Relaxed structures: NbN on GaAs(001)

The contact is strained to fit the semiconductor's face, in one or more orientations, and the learned potential PET-MAD chose the terminations. DFT then relaxed each cell, with the semiconductor's middle held.

A periodic cell with two interfaces (As45Ga40N45Nb46), relaxed in r2SCAN:
176
Lattice="4.0097 4.0097 0 -12.0291 8.0194 0 -2.4744 2.7263 38.2808" pbc="T T T"
As 0 2.005 0
As -8.019 6.015 0
As -4.01 6.015 0
As 0 6.015 0
As -8.019 10.024 0
Ga -2.005 2.005 1.418
Ga -6.015 6.015 1.418
Ga -2.005 6.015 1.418
Ga -10.024 10.024 1.418
Ga -6.015 10.024 1.418
As -2.005 4.01 2.835
As 2.005 4.01 2.835
As -10.024 8.019 2.835
As -6.015 8.019 2.835
As -2.005 8.019 2.835
Ga -4.01 4.01 4.253
Ga 0 4.01 4.253
Ga -8.019 8.019 4.253
Ga -4.01 8.019 4.253
Ga -8.019 12.029 4.253
As 0.012 2.002 5.67
As -8.015 6.013 5.667
As -4.017 6.02 5.659
As 0.014 6.006 5.67
As -8.045 10.031 5.674
Ga -1.985 1.986 7.094
Ga -6.007 6.035 7.088
Ga -2.012 5.979 7.056
Ga -10.042 10.027 7.131
Ga -6.022 10.042 7.056
As -1.943 7.992 8.44
As -2.021 3.997 8.505
As 1.993 4.019 8.536
As -10.028 7.991 8.521
As -6.081 8.065 8.489
Ga -3.989 8.119 9.729
Ga -0.045 4.143 9.941
Ga -4.01 3.799 9.956
Ga -8.065 8.174 9.998
Ga -8.021 11.888 9.956
As -4.042 6.095 11.111
As 0.159 2.017 11.205
As -7.705 6.011 11.259
As -0.011 5.956 11.583
As -7.912 10.029 11.581
Nb -5.723 5.518 13.078
Nb -4.773 8.644 13.117
Nb 2.764 5.024 13.164
Nb -2.517 5.999 13.215
Nb -10.164 9.793 13.212
N -6.217 7.233 14.046
N -2.93 7.877 13.975
N -3.869 4.737 14.093
N -11.462 8.411 14.082
N -1.702 2.545 14.245
N 1.492 3.486 14.174
N -5.367 10.14 14.25
N -0.877 5.611 14.351
N -8.532 9.226 14.414
Nb 0.817 5.295 15.29
Nb -7.461 5.777 15.266
Nb -4.446 6.579 15.314
Nb -1.096 7.609 15.278
Nb -9.773 7.796 15.264
Nb -8.68 11.196 15.349
Nb -2.159 4.121 15.388
Nb -6.708 8.722 15.399
Nb -11.973 10.103 15.562
N -0.323 3.959 16.647
N -5.733 5.228 16.641
N -2.626 6.178 16.6
N -4.689 8.439 16.583
N -3.6 2.922 16.714
N -8.101 7.402 16.66
N -10.082 9.803 16.684
N -7.056 10.54 16.698
N -9.453 12.805 16.699
Nb -6.169 7.142 17.688
Nb -11.563 8.421 17.671
Nb -3.826 4.827 17.816
Nb -1.761 2.688 17.878
Nb -1.041 5.515 17.953
Nb -3.123 7.873 18.02
Nb -8.501 9.297 17.99
Nb -5.379 10.007 17.984
Nb -10.746 11.408 18.067
N -1.259 7.469 18.951
N 0.909 5.277 19.144
N -7.471 5.789 19.058
N -4.508 6.444 19.112
N -9.766 7.919 19.07
N -6.76 8.604 19.145
N -12.17 9.982 19.143
N -8.785 11.111 19.088
N -2.365 4.239 19.294
Nb -0.445 3.86 20.217
Nb -4.86 8.344 20.161
Nb -10.263 9.823 20.228
Nb -6.933 10.5 20.229
Nb -2.598 6.176 20.299
Nb -5.865 5.016 20.374
Nb 0.188 6.952 20.401
Nb -8.116 7.335 20.505
Nb -9.372 12.603 20.532
N -8.455 9.246 21.437
N -6.21 6.966 21.524
N -11.456 8.314 21.48
N -1.895 2.452 21.586
N -3.996 4.775 21.571
N -3.226 7.772 21.619
N -5.467 9.905 21.628
N -10.912 11.404 21.645
N -0.977 5.59 21.692
Nb -8.901 10.953 22.71
Nb -9.77 7.946 22.825
Nb -3.625 9.621 22.752
Nb -2.238 4.156 22.946
Nb -6.914 8.573 22.891
Nb -12.252 9.825 22.937
Nb 0.792 5.23 22.981
Nb -4.628 6.615 22.97
Nb -1.65 7.196 23.083
N -10.26 9.633 23.809
N -5.876 5.148 23.895
N -7.125 10.529 23.868
N -0.495 3.637 24.149
N -2.831 5.981 24.053
N -5.039 8.352 24.069
N -9.41 12.542 24.117
N 0.248 6.946 24.156
N -8.179 7.314 24.165
Nb -10.706 11.208 24.995
Nb -4.093 4.75 25.057
Nb -6.371 6.964 25.129
Nb -5.68 10.061 25.05
Nb -2.037 2.347 25.17
As -10.489 8.75 26.651
As -2.379 8.793 26.788
As -2.452 4.427 26.991
As -6.498 8.723 27.086
As -10.549 12.709 27.131
Ga -8.673 8.817 28.309
Ga -8.329 12.737 28.291
Ga -4.497 4.71 28.378
Ga -4.342 8.761 28.367
Ga -0.526 4.72 28.494
As -8.495 6.787 29.739
As -4.427 6.737 29.771
As -0.526 6.745 29.837
As -12.491 10.69 29.802
As -8.485 10.768 29.774
Ga -6.479 6.767 31.149
Ga -2.48 2.702 31.194
Ga -6.475 10.729 31.182
Ga -10.485 10.753 31.203
Ga -2.494 6.739 31.264
As -2.479 4.71 32.622
As -10.488 8.732 32.604
As -6.48 8.74 32.61
As -2.477 8.776 32.609
As -10.499 12.745 32.624
Ga -4.479 4.731 34.028
Ga -0.469 4.731 34.028
Ga -8.489 8.741 34.028
Ga -4.479 8.741 34.028
Ga -8.489 12.751 34.028
As -8.489 6.736 35.446
As -4.479 6.736 35.446
As -0.469 6.736 35.446
As -12.499 10.746 35.446
As -8.489 10.746 35.446
Ga -2.474 2.726 36.863
Ga -6.484 6.736 36.863
Ga -2.474 6.736 36.863
Ga -10.494 10.746 36.863
Ga -6.484 10.746 36.863

A periodic cell with two interfaces (As54Ga49N60Nb58), relaxed in r2SCAN:
221
Lattice="4.0097 8.0194 0 -8.0194 8.0194 0 -1.2278 6.3869 39.0575" pbc="T T T"
As 0 2.005 0
As -4.01 6.015 0
As 0 6.015 0
As -4.01 10.024 0
As 0 10.024 0
As -4.01 14.034 0
Ga -2.005 6.015 1.418
Ga 2.005 6.015 1.418
Ga -6.015 10.024 1.418
Ga -2.005 10.024 1.418
Ga 2.005 10.024 1.418
Ga -2.005 14.034 1.418
As -2.005 4.01 2.835
As -6.015 8.019 2.835
As -2.005 8.019 2.835
As 2.005 8.019 2.835
As -6.015 12.029 2.835
As -2.005 12.029 2.835
Ga 0 4.01 4.253
Ga -4.01 8.019 4.253
Ga 0 8.019 4.253
Ga -4.01 12.029 4.253
Ga 0 12.029 4.253
Ga -4.01 16.039 4.253
As -0.024 2.015 5.665
As -3.991 6.007 5.686
As -0.018 6.01 5.678
As -3.985 10.017 5.659
As 0.002 10.029 5.681
As -4.011 14.032 5.665
Ga -6.009 9.989 7.012
Ga -1.994 5.976 7.141
Ga 1.995 6.041 7.062
Ga -1.997 9.991 7.103
Ga 1.994 10.111 7.111
Ga -2.006 14.022 7.068
As -6.035 11.995 8.399
As -5.997 8.018 8.457
As -2.019 7.984 8.534
As 2.019 8.08 8.457
As -1.976 12.017 8.49
As -2.07 4.023 8.678
Ga -4.039 11.968 9.764
Ga -3.993 16.077 9.849
Ga 0.077 3.912 9.906
Ga -4.045 7.805 9.939
Ga 0.032 8.056 9.872
Ga -0.148 12.228 10.14
As 0.452 6 11.186
As -3.983 9.968 11.151
As -4.057 13.985 11.163
As -0.181 9.977 11.45
As -7.801 9.969 11.462
As -4.179 6.124 11.671
Ga 2.008 10.265 12.536
Nb -5.713 14.788 13.119
Nb -2.69 14.841 13.116
Nb -0.723 6.93 13.197
Nb -2.332 9.799 13.222
Nb -5.526 9.815 13.284
N -2.371 7.941 14.012
N -4.246 15.938 14.096
N 0.708 7.916 14.172
N -5.329 8.042 14.245
N -5.614 13.208 14.167
N -0.733 5.299 14.297
N -3.953 10.614 14.336
N -2.598 13.31 14.298
N -6.995 10.643 14.391
N 2.029 10.588 14.407
N -0.999 10.675 14.428
N 0.309 13.275 14.64
Nb -0.408 3.606 15.391
Nb 2.203 8.704 15.371
Nb 0.892 6.122 15.511
Nb -2.234 6.359 15.507
Nb -3.7 8.768 15.52
Nb -5.51 11.724 15.515
Nb -2.552 11.707 15.511
Nb -1.113 14.316 15.499
Nb -0.952 8.834 15.554
Nb 0.475 11.513 15.562
Nb -4.194 14.217 15.582
Nb -2.953 16.813 15.578
N -2.02 4.424 16.724
N 0.695 9.613 16.716
N -5.36 9.762 16.675
N -0.626 6.973 16.833
N -2.406 9.834 16.904
N -7.056 12.401 16.94
N -1.119 12.467 16.938
N -2.663 14.984 16.902
N -5.739 15.11 16.945
N -4.463 17.798 16.859
N -3.727 7.099 16.98
N -4.005 12.448 16.95
Nb -5.401 8.138 18.141
Nb 1.926 10.71 18.14
Nb -4.126 16.034 18.109
Nb -0.777 5.282 18.198
Nb -2.082 7.985 18.156
Nb 0.639 8.075 18.177
Nb -6.799 10.554 18.166
Nb -4.07 10.627 18.217
Nb -0.78 10.551 18.18
Nb 0.53 13.229 18.188
Nb -5.536 13.26 18.232
Nb -2.642 13.294 18.421
N 0.859 6.187 19.286
N -1.056 14.294 19.348
N -3.753 8.863 19.407
N 2.226 8.891 19.392
N -8.461 11.515 19.372
N -2.43 11.441 19.459
N -4.24 14.384 19.527
N -2.187 6.27 19.588
N -5.588 11.595 19.623
N 0.476 11.639 19.65
N -2.869 16.98 19.637
N -0.838 8.971 19.678
Nb -0.553 7.085 20.745
Nb -4.004 12.535 20.698
Nb -2.614 15.137 20.743
Nb -3.859 7.233 20.796
Nb -5.234 9.784 20.817
Nb 0.804 9.894 20.832
Nb 2.135 12.449 20.848
Nb -7.189 12.627 20.829
Nb -1.139 12.605 20.782
Nb -5.907 15.173 20.783
Nb -4.554 17.942 20.834
Nb -2.482 9.873 20.928
N -2.211 8.022 22.044
N 0.426 13.397 22.032
N -4.285 16.092 21.99
N -6.926 10.799 22.056
N -5.557 13.418 22.129
N -2.623 13.429 22.13
N -0.684 5.497 22.244
N 0.708 8.138 22.155
N -0.895 10.815 22.164
N -4.052 10.887 22.173
N -1.298 16.1 22.201
N 2.13 10.811 22.321
Nb -3.673 9.056 23.401
Nb -7.129 14.34 23.435
Nb -4.023 14.462 23.438
Nb -2.333 6.409 23.507
Nb -0.828 8.916 23.513
Nb -2.645 11.741 23.545
Nb -1.09 14.095 23.527
Nb -5.749 16.863 23.519
Nb -2.978 17.103 23.454
Nb -5.607 11.554 23.634
Nb -8.363 11.725 23.561
Nb 0.546 11.741 23.562
N -0.674 7.276 24.61
N -3.732 7.269 24.703
N -5.329 9.865 24.661
N -2.379 9.914 24.701
N -1.047 12.508 24.745
N -4.076 12.628 24.674
N -5.624 15.269 24.661
N -2.639 15.255 24.659
N 2.034 12.604 24.772
N -4.283 17.895 24.784
N 0.686 9.915 24.871
N -7.015 12.628 24.956
Nb -1.217 16.179 25.62
Nb -0.691 5.663 25.807
Nb -1.017 10.752 25.77
Nb -5.427 13.603 25.752
Nb 2.345 10.58 25.872
As -1.179 8.323 27.449
As -5.317 16.258 27.476
As -1.247 12.677 27.66
As -5.216 11.877 27.919
As 2.831 12.193 27.922
As -5.243 9.278 27.971
Ga 0.743 8.354 28.984
Ga -3.046 8.501 29.06
Ga 0.668 12.409 29.149
Ga -3.408 16.508 29.064
Ga -3.117 12.344 29.189
Ga -7.183 12.303 29.339
As 0.764 10.351 30.516
As -7.233 14.429 30.534
As -3.241 14.45 30.476
As 0.772 14.476 30.488
As -3.136 10.385 30.646
As -3.302 18.34 30.707
Ga -1.239 6.399 31.933
Ga -5.224 14.424 31.942
Ga -1.232 14.431 31.915
Ga -5.207 10.363 31.987
Ga -1.159 10.394 32.024
Ga -5.324 18.419 32.023
As -1.219 8.377 33.406
As -5.232 12.406 33.372
As -1.217 12.431 33.384
As -5.248 16.4 33.409
As -1.224 16.391 33.402
As -5.254 20.446 33.393
Ga -3.233 8.392 34.805
Ga -7.242 12.402 34.805
Ga -3.233 12.402 34.805
Ga 0.777 12.402 34.805
Ga -7.242 16.411 34.805
Ga -3.233 16.411 34.805
As -3.233 10.397 36.222
As 0.777 10.397 36.222
As -7.242 14.406 36.222
As -3.233 14.406 36.222
As 0.777 14.406 36.222
As -3.233 18.416 36.222
Ga -1.228 6.387 37.64
Ga -5.237 10.397 37.64
Ga -1.228 10.397 37.64
Ga -5.237 14.406 37.64
Ga -1.228 14.406 37.64
Ga -5.237 18.416 37.64

A periodic cell with two interfaces (As45Ga40N54Nb54), relaxed in r2SCAN:
193
Lattice="4.0097 8.0194 0 -8.0194 4.0097 0 3.3361 0.6745 39.4959" pbc="T T T"
As -4.01 2.005 0
As 0 2.005 0
As -4.01 6.015 0
As 0 6.015 0
As -4.01 10.024 0
Ga -2.005 2.005 1.418
Ga -6.015 6.015 1.418
Ga -2.005 6.015 1.418
Ga 2.005 6.015 1.418
Ga -2.005 10.024 1.418
As -6.015 4.01 2.835
As -2.005 4.01 2.835
As 2.005 4.01 2.835
As -2.005 8.019 2.835
As 2.005 8.019 2.835
Ga -4.01 4.01 4.253
Ga 0 4.01 4.253
Ga -4.01 8.019 4.253
Ga 0 8.019 4.253
Ga 4.01 8.019 4.253
As 0 6.015 5.647
As 0.011 2 5.671
As -4.013 6.024 5.675
As -4.007 10.015 5.675
As -0.012 10.03 5.672
Ga -2.005 2.005 7.069
Ga 1.987 5.937 7.066
Ga -6.013 5.983 7.108
Ga -1.988 6.094 7.066
Ga -2.008 10.057 7.109
As -2.016 4.077 8.415
As 2.015 7.954 8.415
As 1.987 3.95 8.537
As -1.988 8.081 8.538
As -6.015 4.011 8.58
Ga -0.076 3.992 9.9
Ga -3.942 4.062 9.93
Ga -4.011 8.02 9.949
Ga 0.076 8.042 9.9
Ga 3.941 7.968 9.931
As -0.75 1.931 11.257
As -0.002 6.016 11.332
As 0.748 10.101 11.259
As -3.929 6.055 11.373
As -4.096 9.986 11.374
Nb -1.991 5.457 13.146
Nb 1.985 6.577 13.146
N 1.368 2.015 13.8
N -1.372 10.023 13.799
N -1.436 3.562 13.887
N 1.434 8.473 13.89
Nb -0.659 1.431 13.957
Nb -3.355 2.586 13.966
N -3.891 4.662 13.958
N 2.586 4.799 13.959
Nb -4.655 6.625 14.005
N -2.588 7.233 13.963
N 3.886 7.373 13.955
Nb -3.368 9.418 14.006
Nb -6.018 4.013 14.107
N -0.002 6.019 14.121
Nb 0.618 4.004 14.15
Nb -0.62 8.036 14.152
Nb 1.326 1.986 16.04
Nb -1.375 3.315 16.043
Nb 1.375 8.712 16.043
Nb -1.342 10.043 16.044
Nb -4 4.716 16.06
Nb 2.725 4.689 16.082
Nb -2.731 7.348 16.08
Nb 3.999 7.323 16.057
Nb -0.004 6.015 16.177
N 0.673 3.999 16.348
N -3.362 2.684 16.417
N -6.014 4.013 16.363
N -4.723 6.69 16.445
N -0.675 8.034 16.351
N -0.655 1.33 16.45
N -1.991 5.356 16.469
N 1.986 6.679 16.46
N -3.309 9.357 16.454
N -1.336 3.343 18.449
N -1.338 10.029 18.438
N 1.335 1.998 18.465
N -4.014 4.685 18.469
N 2.663 4.683 18.454
N -0.002 6.019 18.495
N -2.674 7.349 18.473
N 4.013 7.358 18.479
N 1.33 8.69 18.458
Nb -2.006 5.339 18.747
Nb 2.007 6.687 18.742
Nb 3.34 9.362 18.741
Nb 0.663 10.7 18.746
Nb 0.666 4.004 18.781
Nb -4.691 6.69 18.765
Nb -0.675 8.033 18.764
Nb -3.343 9.359 18.758
Nb -1.998 12.024 18.771
Nb 1.32 2.006 20.732
Nb -1.345 3.343 20.742
Nb -0.004 6.015 20.744
Nb -2.667 7.348 20.724
Nb 4.007 7.358 20.74
Nb 1.342 8.692 20.716
Nb -1.344 10.012 20.744
Nb -4.002 4.686 20.755
Nb 2.671 4.688 20.757
N 0.668 4.01 21.04
N -4.685 6.688 21.012
N 1.999 6.69 21.026
N -0.661 8.018 21.032
N -3.347 9.352 21.042
N 3.334 9.361 21.049
N 0.661 10.692 21.006
N -2.001 12.035 21.022
N -2.004 5.349 21.061
N -4.02 4.698 23.036
N 2.677 4.666 23.033
N -1.342 9.988 23.028
N 1.323 1.998 23.148
N -1.351 3.326 23.057
N 0.007 6.036 23.07
N 4.014 7.394 23.056
N 1.333 8.691 23.134
N -2.663 7.359 23.153
Nb -4.682 6.69 23.323
Nb 2.039 6.677 23.438
Nb -3.347 9.414 23.418
Nb 0.628 10.705 23.44
Nb -1.996 11.975 23.418
Nb 0.639 4.048 23.453
Nb -1.983 5.308 23.452
Nb -0.653 8.023 23.458
Nb 3.319 9.364 23.452
Nb 1.319 2.058 25.346
Nb -2.665 7.305 25.348
N -4.682 6.687 25.378
Nb 1.335 8.693 25.39
Nb -1.25 3.336 25.535
N 4.555 5.264 25.54
Nb -0.096 6.031 25.534
N 1.98 6.564 25.538
Nb 3.944 7.329 25.489
Nb -1.28 10.052 25.494
N 0.685 10.818 25.541
N -1.888 12.12 25.533
N 0.884 4.113 25.604
N -2.228 5.252 25.61
N -0.675 8.057 25.699
N 3.344 9.327 25.696
Nb -4.122 4.702 26.352
Nb 2.778 4.665 26.353
As 3.371 6.607 28.123
As -0.713 10.784 28.122
As 3.337 2.678 28.167
As -0.746 3.429 28.238
As -0.6 5.94 28.239
Ga 5.338 6.688 29.546
Ga 1.312 2.753 29.597
Ga -2.658 6.613 29.597
Ga 1.381 6.618 29.567
Ga 1.281 10.767 29.565
As 1.331 8.693 30.914
As -2.618 8.678 30.958
As 5.28 8.708 30.958
As -2.745 4.673 31.081
As 1.396 4.692 31.082
Ga -4.762 4.701 32.43
Ga -0.674 4.683 32.428
Ga 3.414 4.666 32.43
Ga -0.642 8.696 32.388
Ga 3.303 8.69 32.388
As -0.679 2.667 33.825
As 3.336 2.679 33.849
As -0.669 6.7 33.824
As 3.345 6.692 33.821
As -0.683 10.695 33.821
Ga 1.331 2.679 35.243
Ga -2.679 6.689 35.243
Ga 1.331 6.689 35.243
Ga 5.341 6.689 35.243
Ga 1.331 10.699 35.243
As -2.679 4.684 36.661
As 1.331 4.684 36.661
As -2.678 8.694 36.661
As 1.331 8.694 36.661
As 5.341 8.694 36.661
Ga -4.683 4.684 38.078
Ga -0.674 4.684 38.078
Ga 3.336 4.684 38.078
Ga -0.674 8.694 38.078
Ga 3.336 8.694 38.078
